Relaxed structures: Cmc21 Bi2GeO5(100) on I41/amd TiO2(112)

1 cell of Bi2GeO5(100) on 1 of TiO2(112), with [001] along [1-10]; the film is strained by −0.1% and −0.4% in the plane and +0.4% along its normal. The learned potential PET-MAD placed the film on the substrate, for up to three pairs of terminations. DFT then relaxed up to 6 Å on each side of the interface, with the rest of the substrate held and the rest of the film rigid, and the same atoms of each slab alone.

The interface (12 Bi, 6 Ge, 62 O and 16 Ti atoms), relaxed in r2SCAN+rVV10:
96
Lattice="5.3533 0 0 0 5.4594 0 0 0 56" pbc="T T F"
O 5.276 2.22 7.138
O 4.09 4.95 7.139
Ti 4.228 1.005 8.125
Ti 5.136 3.733 8.124
O 0.067 0.151 9.118
O 3.947 2.88 9.119
O 2.679 0.786 9.38
O 1.334 3.515 9.381
Ti 2.595 2.453 10.407
Ti 1.419 5.182 10.404
O 1.326 1.464 11.372
O 2.688 4.193 11.374
O 3.99 2.121 11.757
O 0.023 4.851 11.756
Ti 0 1.102 12.719
Ti 4.015 3.832 12.719
O 4.015 0.102 13.691
O 0 2.831 13.691
O 1.338 0.79 14.079
O 2.677 3.52 14.079
Ti 1.338 2.519 15.051
Ti 2.677 5.249 15.051
O 2.677 1.519 16.024
O 1.338 4.249 16.024
O 0 2.208 16.411
O 4.015 4.937 16.411
Ti 4.015 1.207 17.384
Ti 0 3.937 17.384
O 0 0.207 18.357
O 4.015 2.937 18.357
O 2.677 0.895 18.744
O 1.338 3.625 18.744
Ti 2.677 2.625 19.717
Ti 1.338 5.354 19.717
O 2.736 4.367 20.62
O 1.309 1.64 20.667
O 3.979 2.276 21.13
O 0.008 5.042 21.091
Ti 0.015 1.31 22.056
Ti 4.015 4.028 22.058
O 5.266 2.985 23.105
O 4.231 0.223 23.197
O 2.535 3.969 23.208
O 1.464 1.067 23.304
Ti 2.7 0.175 24.308
Ti 1.406 2.857 24.346
O 3.044 2.11 24.836
O 1.299 4.457 25.246
O 0.58 1.727 25.9
O 3.312 0.205 26.291
Bi 4.005 2.231 26.792
Bi 1.288 0.109 27.212
O 2.074 1.986 28.278
O 4.764 0.877 28.579
O 5.351 3.666 29.391
O 2.645 4.488 29.437
Ge 1.636 2.993 29.61
Ge 4.306 5.095 29.685
O 1.807 2.345 31.209
O 4.45 0.143 31.34
Bi 1.484 0.049 32.274
Bi 4.16 2.475 32.271
O 2.923 1.213 33.548
O 0.245 1.313 33.549
O 2.922 3.941 33.574
O 0.247 4.043 33.575
Bi 1.483 2.777 34.85
Bi 4.16 5.207 34.849
O 4.579 3.036 35.962
O 1.901 4.952 35.959
Ge 1.614 0.244 37.492
O 5.249 0.759 37.493
O 2.573 1.767 37.495
Ge 4.29 2.282 37.493
O 4.579 3.036 39.025
O 1.903 4.947 39.022
Bi 1.484 2.779 40.137
Bi 4.16 5.205 40.135
O 2.922 1.211 41.438
O 0.247 1.314 41.438
O 2.923 3.943 41.411
O 0.245 4.043 41.412
Bi 1.483 0.048 42.713
Bi 4.16 2.478 42.712
O 4.487 0.125 43.713
O 1.812 2.407 43.712
Ge 1.676 2.945 45.359
Ge 4.352 5.043 45.359
O 0.041 3.6 45.645
O 2.717 4.389 45.645
O 4.865 0.798 46.481
O 2.189 1.73 46.48
Bi 1.42 0.245 47.974
Bi 4.097 2.289 47.968
O 3.264 0.638 48.86
O 0.588 1.901 48.857

The strained slab of Cmc21 Bi2GeO5(100) alone (12 Bi, 6 Ge and 30 O atoms), relaxed in r2SCAN+rVV10:
48
Lattice="5.3533 0 0 0 5.4594 0 0 0 35.84" pbc="T T F"
O 3.274 0.611 6.591
O 0.597 1.909 6.592
Bi 1.407 0.23 7.441
Bi 4.084 2.288 7.443
O 4.863 0.811 8.961
O 2.186 1.704 8.961
O 0.034 3.608 9.764
O 2.711 4.366 9.762
Ge 1.658 2.929 10.062
Ge 4.334 5.045 10.062
O 4.448 0.101 11.718
O 1.774 2.413 11.718
Bi 1.478 0.041 12.701
Bi 4.153 2.467 12.698
O 2.916 1.205 13.975
O 0.239 1.304 13.976
O 2.916 3.932 14.001
O 0.24 4.035 14.002
Bi 1.476 2.769 15.277
Bi 4.153 5.199 15.275
O 4.572 3.028 16.389
O 1.894 4.943 16.386
Ge 1.607 0.235 17.918
O 5.242 0.75 17.92
O 2.566 1.758 17.922
Ge 4.283 2.274 17.92
O 1.896 4.938 19.448
O 4.572 3.027 19.452
Bi 1.478 2.77 20.564
Bi 4.153 5.197 20.561
O 2.916 3.934 21.838
O 0.239 4.034 21.839
O 2.916 1.203 21.865
O 0.24 1.305 21.865
Bi 1.476 0.039 23.14
Bi 4.153 2.469 23.139
O 4.48 0.116 24.14
O 1.806 2.398 24.139
Ge 1.669 2.937 25.786
Ge 4.345 5.035 25.786
O 0.034 3.591 26.072
O 2.711 4.38 26.072
O 4.858 0.789 26.908
O 2.182 1.722 26.907
Bi 1.413 0.237 28.401
Bi 4.09 2.28 28.395
O 3.257 0.63 29.287
O 0.581 1.893 29.284
